Relaxed structures from a DFT study of a Si dangling bond (backed by two O and one Si) near the interface of SiO2 on Si(001) (model 2)

They can include metastable forms and reference structures, such as a clean host or a free molecule. Learned potentials proposed many of the starting structures, and made any amorphous part.

A periodic cell (H11O168Si334, charge +1), relaxed in HSE06:
513
Lattice="12.1738 12.1738 0 -12.1738 12.1738 0 0.0833 -0.0539 29.9199" pbc="T T T"
H -0.065 8.158 0.072
H -0.071 20.337 0.076
Si -3.122 6.941 0.228
Si -3.127 19.118 0.229
Si -5.146 10.746 0.545
Si 7.02 10.74 0.553
Si 4.105 5.258 0.681
O -4.331 7.928 0.689
O 7.836 7.922 0.699
Si 4.11 17.424 0.693
Si -11.237 12.568 0.82
Si 0.933 12.575 0.835
O -3.572 17.742 0.949
O -3.576 5.573 0.959
Si -2.124 3.004 1.106
O 3.896 6.806 1.091
Si -1.024 7.746 1.109
Si -2.121 15.181 1.103
O 3.896 18.973 1.095
Si -1.029 19.921 1.113
Si 0.009 4.095 1.233
O -10.127 11.422 1.172
O 2.046 11.428 1.176
H -8.644 13.399 1.169
H 3.526 13.397 1.181
Si -7.258 13.93 1.242
Si 4.913 13.926 1.25
Si 0.012 16.27 1.24
Si -1.263 11.635 1.28
Si 10.911 11.633 1.274
O 2.988 9.101 1.915
O 2.991 21.272 1.913
Si -4.859 8.847 1.956
Si 7.31 8.844 1.964
Si -6.017 12.224 2.224
Si 6.153 12.22 2.231
Si 1.131 2.331 2.294
Si -3.438 4.587 2.255
Si 1.13 14.508 2.307
Si -3.438 16.762 2.252
Si 3.546 7.654 2.438
Si -7.433 15.935 2.377
Si 4.743 15.929 2.389
Si 3.548 19.827 2.439
Si -0.127 6.064 2.481
Si -1.178 9.648 2.483
Si -9.656 10.562 2.475
Si 2.515 10.564 2.478
Si -2.249 13.322 2.495
Si 9.926 13.317 2.495
Si -0.127 18.241 2.485
Si -1.18 21.823 2.485
Si -6.579 8.01 3.526
Si 5.589 8.009 3.53
Si -5.436 16.447 3.547
Si -3.141 9.192 3.634
Si 9.031 9.191 3.636
Si -7.812 11.498 3.623
Si 4.358 11.497 3.632
Si -4.239 12.836 3.647
Si 7.935 12.831 3.648
Si 6.741 16.443 3.553
Si 2.957 3.004 3.677
Si 1.793 6.675 3.714
Si 2.956 15.176 3.689
Si 1.794 18.851 3.716
Si -1.9 5.456 3.84
Si 0.635 10.221 3.844
Si -1.903 17.633 3.839
Si 0.638 22.392 3.842
Si -0.52 1.81 3.878
Si -0.526 13.988 3.885
Si -6.037 6.129 4.905
Si 6.133 6.127 4.906
Si -7.228 9.723 5.029
Si 4.94 9.719 5.035
Si -3.678 10.999 5.029
Si 8.494 10.994 5.031
Si -8.491 13.343 4.975
Si 3.678 13.34 4.986
Si 7.313 14.647 5
Si -4.863 14.654 4.997
Si 2.394 4.834 5.052
Si -2.533 7.354 5.053
Si 0.048 12.108 5.139
Si 2.393 17.011 5.057
Si -2.536 19.527 5.055
Si 0.052 24.279 5.135
Si -1.195 3.65 5.164
Si 1.224 8.428 5.179
Si -1.2 15.83 5.168
Si 1.227 20.603 5.182
Si 4.293 5.481 6.309
Si 4.297 17.654 6.307
Si -4.314 6.707 6.412
Si -0.672 7.889 6.44
Si -9.062 9.1 6.41
Si 3.104 9.096 6.414
Si -5.465 10.37 6.415
Si 6.707 10.361 6.417
Si -1.837 11.545 6.414
Si 10.34 11.538 6.409
Si -10.273 12.74 6.416
Si 1.893 12.74 6.427
Si -6.684 14.009 6.353
Si 5.491 14.001 6.356
Si -3.061 15.211 6.432
Si 9.118 15.202 6.429
Si -4.317 18.878 6.414
Si -0.672 20.06 6.439
Si 0.623 4.271 6.489
Si 0.62 16.446 6.492
Si 3.682 7.27 7.747
Si -6.072 12.199 7.744
Si 6.097 12.186 7.746
Si -7.286 15.839 7.716
Si 4.89 15.835 7.712
Si 3.693 19.448 7.742
Si 1.261 2.399 7.769
Si -3.663 4.872 7.759
Si -0.025 6.09 7.818
Si -4.889 8.539 7.769
Si 7.28 8.53 7.775
Si -1.234 9.732 7.785
Si -9.678 10.93 7.775
Si 2.483 10.922 7.781
Si -2.435 13.375 7.768
Si 9.742 13.362 7.765
Si 1.248 14.577 7.778
Si -3.67 17.05 7.771
Si -0.027 18.264 7.821
Si -1.231 21.901 7.783
Si -0.582 1.781 9.109
Si 3.076 3.047 9.113
Si -1.849 5.464 9.149
Si 1.837 6.717 9.124
Si -6.7 7.922 9.13
Si 5.465 7.917 9.134
Si -3.064 9.132 9.127
Si 9.112 9.119 9.127
Si 0.62 10.339 9.118
Si -7.872 11.588 9.127
Si 4.294 11.571 9.125
Si -4.251 12.773 9.12
Si 7.925 12.752 9.115
Si -0.596 13.964 9.127
Si 3.077 15.21 9.107
Si -5.483 16.428 9.129
Si 6.7 16.42 9.114
Si 1.846 18.888 9.111
Si 0.632 22.509 9.104
Si -1.849 17.637 9.158
Si 2.466 17.052 10.441
Si -1.221 3.601 10.451
Si 2.448 4.876 10.457
Si -6.053 6.099 10.458
Si 6.095 6.099 10.476
Si -2.446 7.322 10.477
Si 1.224 8.538 10.503
Si -7.288 9.767 10.482
Si 4.867 9.752 10.491
Si 8.524 10.935 10.496
Si -3.642 10.962 10.492
Si 0.017 12.145 10.507
Si -8.486 13.402 10.497
Si 3.67 13.38 10.488
Si -4.881 14.578 10.478
Si 7.295 14.562 10.457
Si -1.236 15.785 10.481
Si -2.443 19.491 10.49
Si 1.251 20.714 10.487
Si 0.039 24.31 10.494
Si 0.602 4.256 11.778
Si 4.275 5.485 11.824
Si -4.252 6.73 11.843
Si -0.639 7.952 11.839
Si -5.47 10.382 11.841
Si 10.373 11.517 11.847
Si 9.128 15.133 11.794
Si -3.067 15.158 11.843
Si 0.63 16.412 11.768
Si 4.305 17.647 11.794
Si -4.263 18.904 11.846
Si -0.606 20.115 11.828
Si -9.111 9.191 11.852
Si 3.038 9.189 11.863
Si 6.69 10.355 11.851
Si -1.811 11.53 11.874
Si 1.856 12.748 11.863
Si -10.303 12.756 11.855
Si -6.677 13.993 11.891
Si 5.492 13.96 11.854
Si 1.244 2.444 13.124
Si -3.663 4.816 13.073
Si -0.07 6.078 13.104
Si 3.676 7.337 13.136
Si 1.267 14.621 13.14
Si -3.715 17.023 13.127
Si 0.022 18.258 13.09
Si 3.744 19.51 13.101
Si -4.802 8.609 13.201
Si 7.324 8.566 13.222
Si -2.451 13.338 13.228
Si 9.72 13.312 13.194
Si 4.922 15.826 13.161
Si -7.248 15.865 13.213
Si -1.199 9.739 13.306
Si -9.706 10.968 13.314
Si 2.416 10.954 13.328
Si -6.122 12.142 13.266
Si 6.024 12.121 13.253
Si -1.125 21.911 13.286
Si 1.879 18.907 14.344
Si -0.578 1.797 14.444
Si 1.767 6.758 14.351
Si -1.85 17.53 14.407
Si 3.077 3.035 14.479
Si -1.904 5.414 14.452
Si 5.485 7.948 14.534
Si -6.62 7.957 14.495
Si -0.557 14.005 14.463
Si 3.108 15.21 14.489
Si 6.762 16.419 14.51
Si 9.126 9.242 14.631
Si -4.291 12.713 14.606
Si 7.873 12.687 14.562
Si -5.441 16.499 14.637
Si -3.031 9.178 14.692
Si 0.585 10.371 14.746
Si -7.886 11.504 14.743
Si 4.239 11.514 14.727
Si 0.655 22.563 14.742
Si -2.096 19.505 15.531
Si 2.41 4.952 15.634
Si 2.594 17.157 15.676
Si -1.252 3.576 15.783
Si -5.785 6.187 15.78
Si -2.768 7.114 15.838
Si 7.388 14.585 15.841
Si -1.151 15.8 15.836
Si 1.108 8.368 15.941
Si -8.517 13.457 15.942
Si -4.772 14.621 15.885
Si 1.429 20.609 15.887
Si -0.019 0.154 16.012
Si 6.076 6.197 15.975
Si -0.012 12.342 16.011
Si 3.665 13.458 15.962
Si -7.219 9.586 16.103
Si 4.799 9.588 16.078
Si 8.476 10.996 16.133
Si -3.657 11.005 16.151
O -4.289 6.649 16.412
Si 0.545 4.468 16.943
Si 3.964 6.021 17.013
Si 0.678 16.721 16.977
Si 4.299 18.169 17.006
Si -0.714 7.289 17.102
O -4.913 18.883 17.062
Si -0.319 19.612 17.052
Si 10.104 12.409 17.242
Si -2.048 12.459 17.243
Si 5.579 14.089 17.203
Si -6.642 14.172 17.195
Si 9.32 14.728 17.186
Si -2.81 14.786 17.201
Si 3.123 8.262 17.272
Si -10.383 13.111 17.339
Si 1.79 13.123 17.344
Si 3.375 20.39 17.28
Si 6.724 9.914 17.456
O -0.085 5.856 17.572
Si -5.376 10.005 17.554
O 0.11 18.147 17.615
O -6.936 15.557 17.99
O 5.347 15.412 18.121
H -10.02 11.982 18.229
H 2.157 12.006 18.247
O 6.062 12.892 18.187
Si 7.342 7.754 18.338
O -6.246 13.067 18.306
O -0.778 20.509 18.301
Si 1.436 3.022 18.517
O -0.859 8.088 18.497
Si 1.487 15.211 18.534
O -3.097 3.294 18.65
Si 4.208 4.423 18.679
O -3.024 15.549 18.657
Si 4.332 16.538 18.688
O 2.943 8.564 18.878
O -3.3 19.894 18.934
O 3.037 20.663 18.862
Si 6.042 11.51 19.023
Si -6.17 11.632 19.032
O 2.932 15.792 19.026
O 2.859 3.611 19.082
O 9.784 10.125 19.23
O -2.264 10.159 19.175
Si -1.982 20.759 19.34
O -3.343 7.852 19.437
Si -4.882 8.429 19.375
Si -1.677 11.647 19.398
Si 10.447 11.593 19.405
O -5.94 7.189 19.525
O 6.322 7.248 19.5
Si -1.927 8.637 19.549
O -7.643 11.305 19.626
O 4.548 11.331 19.624
O 0.418 2.95 19.771
O -0.108 11.667 19.846
O 0.528 15.154 19.834
O -0.151 23.783 19.834
O 4.934 4.994 20.001
O 4.939 17.11 20.065
O 7.089 11.59 20.254
O -5.123 11.733 20.265
Si 8.853 15.324 20.253
Si -3.24 15.39 20.26
Si 2.939 8.329 20.484
O 7.848 14.091 20.532
O -4.253 14.168 20.525
Si 2.91 20.46 20.468
Si 5.436 6.413 20.589
H -5.078 9.261 20.582
O -2.526 12.244 20.64
O 9.639 12.234 20.65
Si 5.379 18.545 20.654
O -9.872 12.144 20.757
O 2.335 12.171 20.785
O 1.383 20.062 20.83
O -1.329 20.539 20.785
O 4.109 7.286 20.918
O -1.901 2.847 20.954
O -3.973 4.451 20.969
O 1.462 7.877 20.956
O -1.177 8.634 20.964
Si -8.545 11.221 20.961
Si 3.664 11.252 20.973
Si 8.103 12.577 21.036
Si -4.045 12.65 21.032
O -1.821 15.07 20.951
O -3.9 16.679 20.985
O 4.024 19.386 20.982
Si -11.447 12.065 21.134
Si -0.316 2.733 21.184
O -8.968 9.686 21.197
O 3.245 9.722 21.22
Si 0.761 12.076 21.164
Si -0.245 14.919 21.226
Si -0.044 19.982 21.601
O 0.159 1.285 21.708
Si 0.036 7.882 21.727
O 0.186 13.46 21.75
O -0.45 6.349 21.81
O -0.403 18.425 21.765
O -5.862 6.003 21.932
O -5.833 18.19 21.878
O -7.662 11.682 22.219
O 4.554 11.719 22.225
O 0.081 3.818 22.293
O 0.641 10.955 22.29
Si 7.32 16.948 22.304
Si -4.831 16.974 22.295
O 0.613 23.134 22.273
O 0.144 15.954 22.383
H 7.915 12.432 22.479
H -4.218 12.512 22.478
O -5.61 15.614 22.733
O 6.544 15.594 22.756
Si -0.181 5.256 22.954
Si -0.152 17.414 22.982
O -0.007 20.771 23.023
O 0.115 8.613 23.178
Si 0.012 22.32 23.507
O -3.932 5.195 23.571
Si 0.043 10.188 23.562
O -3.939 17.398 23.583
O 1.138 5.737 23.727
O -7.2 13.72 23.712
O -1.466 10.729 23.799
O 10.696 10.711 23.797
Si -7.59 12.158 23.756
Si 4.598 12.17 23.771
O 4.96 13.735 23.761
O 1.141 17.953 23.757
O -1.378 5.288 24.019
O -1.377 17.477 24.013
Si -6.08 14.815 24.067
Si 6.095 14.813 24.102
O -9.04 11.886 24.418
O 3.146 11.896 24.424
Si -2.765 4.778 24.621
O -6.468 11.374 24.597
O 5.715 11.382 24.612
Si -2.763 16.972 24.621
O -2.637 15.361 24.75
O -2.63 3.168 24.752
O -3.974 10.627 24.779
O 8.199 10.612 24.795
O 7.326 14.035 24.826
O -4.853 14.05 24.812
O 0.982 22.541 24.791
O 0.966 10.479 24.862
O 3.214 5.225 25.042
O 5.596 6.339 24.958
O -5.854 8.864 24.972
O 6.306 8.866 24.967
Si -2.457 11.094 25.026
Si 9.717 11.076 25.032
O 3.224 17.394 25.05
O 5.599 18.516 24.977
O -6.738 15.898 25.053
O 5.465 15.906 25.096
Si 1.629 5.389 25.209
O -2.532 12.713 25.205
O 9.647 12.695 25.215
Si 1.643 17.577 25.228
Si -5.457 10.382 25.348
Si 6.714 10.376 25.36
Si -3.355 14.091 25.439
Si 8.826 14.075 25.446
Si 4.726 5.086 25.497
Si -9.815 10.926 25.454
Si 2.377 10.972 25.494
Si 4.733 17.263 25.52
O 0.965 3.967 25.648
O 0.963 16.158 25.653
Si -6.138 7.591 25.903
Si 6.025 7.586 25.891
O -8.87 9.689 25.887
O 3.298 9.707 25.9
O -3 5.456 26.075
O -2.991 17.648 26.077
O 1.241 6.616 26.195
O -1.874 10.2 26.236
O 1.267 18.799 26.223
O -1.866 22.351 26.235
O -9.286 14.575 26.58
O 2.898 14.619 26.571
O 7.349 7.235 26.743
Si 1.367 2.893 26.798
O -4.813 7.233 26.753
O -10.108 11.712 26.828
Si 1.371 15.083 26.801
O 0.423 1.554 26.857
O -7.332 7.899 26.944
O 4.826 7.889 26.927
O 2.127 11.761 26.875
O 0.437 13.738 26.859
O 6.642 10.54 26.987
O -5.525 10.553 26.975
O -3.42 14.377 27.025
O 8.761 14.369 27.031
O 4.734 5.137 27.111
O 4.73 17.319 27.135
H -8.561 14.808 27.165
H 3.613 14.806 27.184
Si -3.911 6.011 27.292
Si -8.454 8.991 27.294
Si 3.712 8.983 27.294
Si -3.914 18.196 27.289
O -0.174 8.504 27.502
O -0.167 20.677 27.523
Si 1.066 7.426 27.587
Si -1.057 9.879 27.58
Si 1.081 19.608 27.612
Si -1.066 22.042 27.592
Si -11.297 12.385 27.675
Si 0.894 12.401 27.688
O -4.876 16.976 27.772
O 7.296 16.97 27.778
O 2.403 8.282 27.928
O -0.172 11.205 27.868
O 2.415 20.473 27.945
O -0.204 23.381 27.887
O -6.753 15.082 28.099
O 5.414 15.077 28.107
O 1.169 3.681 28.178
O 1.164 15.865 28.183
Si -6.41 16.671 28.158
Si 5.764 16.666 28.171
O -7.763 10.047 28.321
O 4.408 10.024 28.334
O 5.469 12.449 28.298
O -6.694 12.46 28.288
Si -6.354 10.865 28.359
Si 5.812 10.853 28.37
O -3.041 6.573 28.542
O -2.882 12.331 28.527
O 9.278 12.319 28.53
Si -3.309 13.891 28.545
O -3.049 18.763 28.541
Si 8.86 13.881 28.551
O 0.893 6.272 28.729
O -2.175 9.791 28.772
O 0.912 18.455 28.754
O -2.194 21.951 28.775
Si -6.324 13.838 29.055
Si 5.843 13.83 29.061
O -10.885 12.873 29.167
O 1.275 12.895 29.186
Si 1.297 4.795 29.315
O -4.731 13.974 29.299
O 7.436 13.968 29.301
Si 1.306 16.969 29.327
O -2.329 2.645 29.421
O -2.325 14.83 29.416
Si -2.781 11.093 29.601
Si 9.383 11.083 29.606
O -6.702 17.296 29.609
O 5.481 17.284 29.627
O 2.856 4.758 29.8
O 2.865 16.918 29.807
